Relaxed structures from a DFT study of the aqueous cleavage of the Ti-N bond of Ti(OH)3-NHTi(OH)3 (a cluster model of the oxidised surface of a nitride of Ti) by H2O2 (keeping its O-O bond); 3 further explicit waters

They can include metastable forms and fragments. Learned potentials proposed many of the starting structures.

The reactants' complex (15 H, 1 N, 11 O and 2 Ti atoms, singlet), relaxed in B3LYP-D4 in a continuum of water:
29
pbc="F F F"
O 0.466 1.408 -1.977
Ti 0.399 -0.437 -2.437
O -1.335 -1.102 -2.685
O 1.34 -0.726 -3.768
N 1.214 -1.442 -0.817
Ti 1.064 -0.517 1.091
O 1.886 0.961 0.428
O 1.987 -1.806 1.986
O -0.746 -0.708 1.004
O -1.252 2.401 -0.227
O -2.171 1.297 -0.126
O 0.85 0.623 2.914
O -2.118 -2.452 -0.448
O -0.281 2.907 2.284
H 0.898 2.053 -2.558
H -1.601 -1.545 -3.505
H -1.639 0.6 0.349
H 2.206 -1.632 -0.99
H 1.516 1.354 -0.395
H 2.924 -1.735 2.232
H -1.241 -1.438 0.526
H -0.597 2.089 -0.922
H 0.767 -2.364 -0.75
H 0.376 0.184 3.638
H 0.39 1.506 2.754
H -1.736 -3.343 -0.479
H -1.88 -2.037 -1.316
H -0.638 2.744 1.374
H -1.049 3.157 2.82

The products' complex (15 H, 1 N, 11 O and 2 Ti atoms, singlet), relaxed in B3LYP-D4 in a continuum of water:
29
pbc="F F F"
O -3.033 -0.028 -0.521
Ti -1.876 -0.637 -1.58
O -2.596 -1.462 -3.057
O -0.706 -1.678 -0.595
N -0.756 1.039 -2.23
Ti -0.303 1.111 2.015
O -0.417 1.516 3.789
O 1.357 1.702 1.409
O -0.199 -0.683 1.79
O -2.315 1.383 1.457
O -1.282 2.211 0.84
O 2.309 -1.886 1.761
O 1.969 -2.051 -0.943
O 1.928 0.765 -1.171
H -2.633 0.771 0.679
H -3.543 -1.478 -3.27
H 0.193 -1.954 -0.899
H 0.225 0.971 -1.884
H -0.567 2.413 4.131
H 1.586 2.645 1.392
H -0.438 -1.102 0.906
H 2.205 -2.101 0.019
H 1.77 1.052 -0.243
H -1.141 1.918 -1.874
H 2.987 -1.224 1.965
H 2.019 -0.21 -1.128
H 2.521 -2.704 -1.398
H -0.715 1.117 -3.251
H 1.451 -1.416 1.889

An intermediate (15 H, 1 N, 11 O and 2 Ti atoms, singlet), relaxed in B3LYP-D4 in a continuum of water:
29
pbc="F F F"
O 4.292 0.234 0.18
Ti 2.503 -0.214 0.238
O 2.044 -1.534 1.496
O 1.848 -0.623 -1.265
N 1.369 1.397 0.777
Ti -0.795 1.198 0.981
O -2.778 0.623 0.264
O -0.444 0.9 -1.172
O -1.087 2.98 0.566
O -0.315 1.273 2.792
O -1.741 1.14 2.605
O -2.418 -0.801 -1.996
O -0.284 -2.33 -1.322
O -0.563 -0.961 1.049
H 4.832 0.269 -0.624
H 2.491 -1.56 2.356
H -3.319 0.195 0.945
H 1.726 1.784 1.656
H -2.823 0.041 -0.536
H 0.384 0.384 -1.345
H -0.81 3.343 -0.288
H -2.886 -0.919 -2.836
H -0.629 -1.472 0.206
H 0.295 -1.264 1.437
H -1.764 -1.534 -1.912
H -0.058 -3.27 -1.263
H 0.573 -1.836 -1.404
H 1.506 2.134 0.077
H -1.148 0.422 -1.664

An intermediate (15 H, 1 N, 11 O and 2 Ti atoms, singlet), relaxed in B3LYP-D4 in a continuum of water:
29
pbc="F F F"
O -0.055 -2.06 -2.411
Ti 0.865 -0.428 -2.174
O -0.164 1.167 -1.963
O 1.882 -0.219 -3.466
N 2.065 -0.423 -0.494
Ti 1.121 -0.437 1.449
O 2.676 0.013 2.303
O 1.204 -2.272 1.532
O -0.139 -0.055 2.741
O -1.119 -2.31 -0.074
O -0.667 -0.956 0.035
O 0.548 1.498 0.669
O -1.84 2.031 1.82
O -2.461 0.842 -0.577
H 0.112 -2.667 -3.146
H -0.002 1.919 -2.552
H -1.483 -0.385 -0.095
H 2.701 0.38 -0.553
H 2.678 0.459 3.164
H 0.481 -2.758 1.09
H -0.828 0.634 2.68
H -0.815 -2.496 -1.014
H 2.676 -1.246 -0.507
H -0.249 1.871 1.121
H 0.334 1.542 -0.296
H -2.297 1.727 1.004
H -2.2 2.906 2.032
H -3.255 0.613 -1.084
H -1.767 1.108 -1.234

An intermediate (15 H, 1 N, 11 O and 2 Ti atoms, singlet), relaxed in B3LYP-D4 in a continuum of water:
29
pbc="F F F"
O -1.829 -2.493 0.197
Ti -0.393 -1.716 -0.14
O 0.668 -1.568 1.395
O 0.551 -2.523 -1.536
N -0.929 0.177 -0.823
Ti -0.195 1.898 0.122
O 0.845 2.111 1.601
O 1.621 1.195 -0.789
O -0.39 3.351 -0.923
O -1.968 1.028 2.054
O -1.856 2.017 1.012
O 2.764 0.099 1.376
O 1.693 -0.434 -2.9
O -3.73 -0.716 1.057
H -2.662 0.403 1.691
H 0.336 -1.808 2.274
H 0.196 -3.256 -2.062
H -0.616 0.207 -1.801
H 1.634 1.554 1.776
H 1.653 0.622 -1.608
H 0.072 4.204 -0.852
H 2.092 -0.629 1.456
H -3.116 -1.435 0.76
H -4.292 -1.12 1.735
H 3.63 -0.28 1.582
H 1.346 -1.268 -2.497
H 2.599 -0.638 -3.178
H -1.95 0.246 -0.85
H 2.225 0.771 -0.129
